Relaxed surfaces of Ca2Bi2O7 (Imma)

Miller indices refer to the conventional cell with roughly a = 7.5 Å, b = 10.7 Å, c = 7.9 Å. A slab's termination, or an adsorbate's site, needn't be the most stable one. Unless it was free, the lattice is the bulk crystal's, which may come from another functional.

A (110) slab (8 Bi, 8 Ca and 28 O atoms), relaxed in r2SCAN with the first 18 atoms held:
44
Lattice="7.5826 0 0 -3.7318 6.6008 0 0 0 27.0429" pbc="T T F"
O 5.349 0.838 11.684
O 1.839 1.015 12.099
O -0.153 4.978 12.085
Ca -0.212 2.335 12.703
Ca 3.579 2.335 12.703
Bi -2.078 5.636 12.703
Bi 1.713 5.636 12.703
O 5.32 3.656 13.306
O 3.58 6.294 13.321
O 1.81 3.832 13.722
O 4.876 0.279 14.256
O -1.836 5.96 14.79
O 3.167 2.111 15.191
O 0.015 2.328 15.205
Bi 3.513 0.162 15.809
Ca 7.304 0.162 15.809
Bi 1.647 3.463 15.809
Ca 5.439 3.463 15.809
O 5.585 2.69 7.808
O -2.144 3.965 8.178
O 1.928 3.529 8.679
O 3.333 6.49 8.968
O 3.919 0.098 9.144
Bi 3.547 4.449 9.496
Bi 5.529 1.247 9.624
Ca -0.049 4.494 9.624
Ca 1.792 1.252 9.696
O -0.383 2.331 10.292
O 4.008 2.576 10.337
O -2.371 5.296 10.584
O 2.316 4.401 11.207
O 3.278 4.58 16.416
O 0.148 4.809 16.366
O 5.183 1.028 16.778
O 2.557 0.053 17.734
O 1.517 3.088 18.019
O -0.098 0.47 18.207
O -1.92 3.461 18.267
Ca -0.116 4.716 18.593
Ca 3.44 4.469 18.67
Bi 5.511 1.299 18.817
Bi 1.697 1.331 19.157
O 1.566 5.888 19.45
O 3.692 2.117 19.588

A (112) slab (16 Bi, 16 Ca and 56 O atoms), relaxed in r2SCAN with the first 35 atoms held:
88
Lattice="7.5826 0 0 3.5861 12.5987 0 0 0 27.7801" pbc="T T F"
O 4.005 7.124 11.58
O 6.018 0.36 11.838
O 7.438 11.455 11.924
O 1.727 5.031 12.575
O 5.002 12.279 12.657
Ca 3.844 1.231 12.8
Bi 7.635 1.231 12.8
O 5.8 5.411 12.818
Bi 5.637 7.531 12.8
Ca 9.429 7.531 12.8
O 5.474 9.65 12.781
O 6.272 2.782 12.942
O 9.547 10.031 13.024
O 3.837 3.607 13.675
O 1.67 2.103 13.761
O 7.27 7.937 14.019
O 4.117 7.916 14.235
Bi 1.912 4.107 14.427
Bi 5.703 4.107 14.427
Ca 3.705 10.406 14.427
Ca 7.496 10.406 14.427
O 7.289 0.298 14.619
O 4.137 0.277 14.835
O 2.154 6.111 15.093
O 7.57 4.607 15.178
O 5.446 10.782 15.829
O 5.134 5.432 15.912
O 5.607 2.803 16.036
Ca 1.978 0.683 16.054
Bi 5.77 0.683 16.054
Bi 3.771 6.983 16.054
Ca 7.563 6.983 16.054
O 9.519 11.163 16.072
O 9.991 8.534 16.197
O 2.097 3.183 16.279
O 5.132 10.923 7.094
O 8.259 8.971 7.842
O 2.978 2.682 7.88
Bi 2.007 4.736 7.862
Ca 7.119 10.949 8.018
Bi 5.625 5.348 8.161
Ca 3.662 11.905 8.323
O 7.731 1.556 8.502
O 3.529 5.89 8.689
O 5.65 7.36 8.709
O 7.872 5.949 8.817
O 9.024 11.819 9.305
Bi 7.541 7.955 9.399
Bi 1.936 1.949 9.51
O 5.711 12.376 9.549
Ca 3.747 8.169 9.579
O 1.753 4.067 9.817
O 6.309 9.668 9.795
Ca 5.799 1.826 9.872
O 5.647 4.203 9.888
O 3.703 10.534 10.362
O 9.205 8.764 10.558
O 3.588 2.128 10.765
O 8.002 2.2 11.045
Ca 7.52 4.705 11.132
Bi 9.303 10.874 11.141
Ca 3.709 4.634 11.197
Bi 5.588 10.988 11.164
O 7.182 7.135 11.32
O 5.415 7.847 16.929
O 7.593 9.396 16.902
O 7.44 1.086 17.204
O 4.18 1.179 17.509
Ca 7.701 3.458 17.51
Ca 3.91 3.552 17.553
Bi 5.688 9.898 17.711
Bi 9.426 9.885 17.746
O 3.46 6.013 18.032
O 7.823 5.935 18.12
O 3.741 10.438 18.296
O 5.904 11.887 18.538
Ca 5.724 6.65 18.863
O 5.707 4.066 19.043
O 9.058 11.586 19.003
Ca 0.109 0.016 19.099
O 1.821 1.928 19.081
O 1.987 3.303 19.094
O 9.396 8.419 19.215
Bi 3.905 0.363 19.384
Bi 1.827 6.379 19.353
O 5.997 8.804 19.367
O 6.249 1.954 19.767
O 6.357 3.276 20.035
